Relaxed crystal structures

Ba4NiO6 (R-3c), relaxed in r2SCAN+rVV10:
{"group": "R-3c", "cell": {"a": 10.028, "c": 12.609}, "sites": [["Ba", "6a", 0, 0, 0.25], ["Ba", "18e", 0.3686, 0, 0.25], ["Ni", "6b", 0, 0, 0], ["O", "36f", 0.169, 0.0181, 0.0896]]}

Ba3PbO5 (P4/ncc), relaxed in r2SCAN+rVV10:
{"group": "P4/ncc", "origin": 2, "cell": {"a": 7.427, "c": 12.546}, "sites": [["Ba", "8f", 0.4363, 0.5637, 0.25], ["Ba", "4c", 0.25, 0.25, 0.5011], ["Pb", "4b", 0.75, 0.25, 0], ["O", "4c", 0.25, 0.25, 0.2987], ["O", "16g", 0.4349, 0.8559, 0.3951]]}

Ba3CoO5 (P4/ncc), relaxed in r2SCAN+rVV10:
{"group": "P4/ncc", "origin": 2, "cell": {"a": 7.24, "c": 11.638}, "sites": [["Ba", "8f", 0.4254, 0.5746, 0.25], ["Ba", "4c", 0.25, 0.25, 0.4976], ["Co", "4b", 0.75, 0.25, 0], ["O", "4c", 0.25, 0.25, 0.2646], ["O", "16g", 0.3968, 0.8805, 0.4066]]}

Ba2AuO3 (Cmcm), relaxed in r2SCAN+rVV10:
{"group": "Cmcm", "cell": {"a": 13.071, "b": 5.861, "c": 11.401}, "sites": [["Ba", "8e", 0.3551, 0, 0], ["Ba", "8g", 0.1451, 0.0739, 0.25], ["Au", "4a", 0, 0, 0], ["Au", "4c", 0, 0.6196, 0.25], ["O", "8e", 0.1559, 0, 0], ["O", "8f", 0, 0.2659, 0.1097], ["O", "8g", 0.1567, 0.6042, 0.25]]}

Ba3AuO4 (Pmma), relaxed in r2SCAN+rVV10:
{"group": "Pmma", "cell": {"a": 11.318, "b": 9.244, "c": 5.782}, "sites": [["Ba", "4h", 0, 0.2062, 0.5], ["Ba", "4k", 0.25, 0.2066, 0.0616], ["Ba", "2b", 0, 0.5, 0], ["Ba", "2f", 0.25, 0.5, 0.5358], ["Au", "2a", 0, 0, 0], ["Au", "2e", 0.25, 0, 0.6101], ["O", "4g", 0, 0.2205, 0], ["O", "4i", 0.1121, 0, 0.2652], ["O", "4k", 0.25, 0.222, 0.5927], ["O", "2d", 0, 0.5, 0.5], ["O", "2f", 0.25, 0.5, 0.061]]}

Ba3AuO4 (Pmma), relaxed in r2SCAN:
{"group": "Pmma", "cell": {"a": 11.397, "b": 9.256, "c": 5.83}, "sites": [["Ba", "4h", 0, 0.2059, 0.5], ["Ba", "4k", 0.25, 0.2063, 0.0596], ["Ba", "2b", 0, 0.5, 0], ["Ba", "2f", 0.25, 0.5, 0.5327], ["Au", "2a", 0, 0, 0], ["Au", "2e", 0.25, 0, 0.6084], ["O", "4g", 0, 0.2205, 0], ["O", "4i", 0.1115, 0, 0.2632], ["O", "4k", 0.25, 0.2219, 0.5923], ["O", "2d", 0, 0.5, 0.5], ["O", "2f", 0.25, 0.5, 0.0641]]}

Ba3AuO4 (I4/mmm), relaxed in r2SCAN+rVV10:
{"group": "I4/mmm", "cell": {"a": 7.59, "c": 10.752}, "sites": [["Ba", "4c", 0, 0.5, 0], ["Ba", "8f", 0.25, 0.25, 0.25], ["Au", "2a", 0, 0, 0], ["Au", "2b", 0, 0, 0.5], ["O", "4d", 0, 0.5, 0.25], ["O", "4e", 0, 0, 0.1883], ["O", "8h", 0.3097, 0.3097, 0]]}

Ba3AuO4 (Cmmm), relaxed in r2SCAN+rVV10:
{"group": "Cmmm", "cell": {"a": 7.482, "b": 8.875, "c": 9.217}, "sites": [["Ba", "2a", 0, 0, 0], ["Ba", "2b", 0.5, 0, 0], ["Ba", "8m", 0.25, 0.25, 0.2921], ["Au", "2c", 0.5, 0, 0.5], ["Au", "2d", 0, 0, 0.5], ["O", "4e", 0.25, 0.25, 0], ["O", "4j", 0, 0.224, 0.5], ["O", "4k", 0, 0, 0.2779], ["O", "4l", 0, 0.5, 0.2764]]}
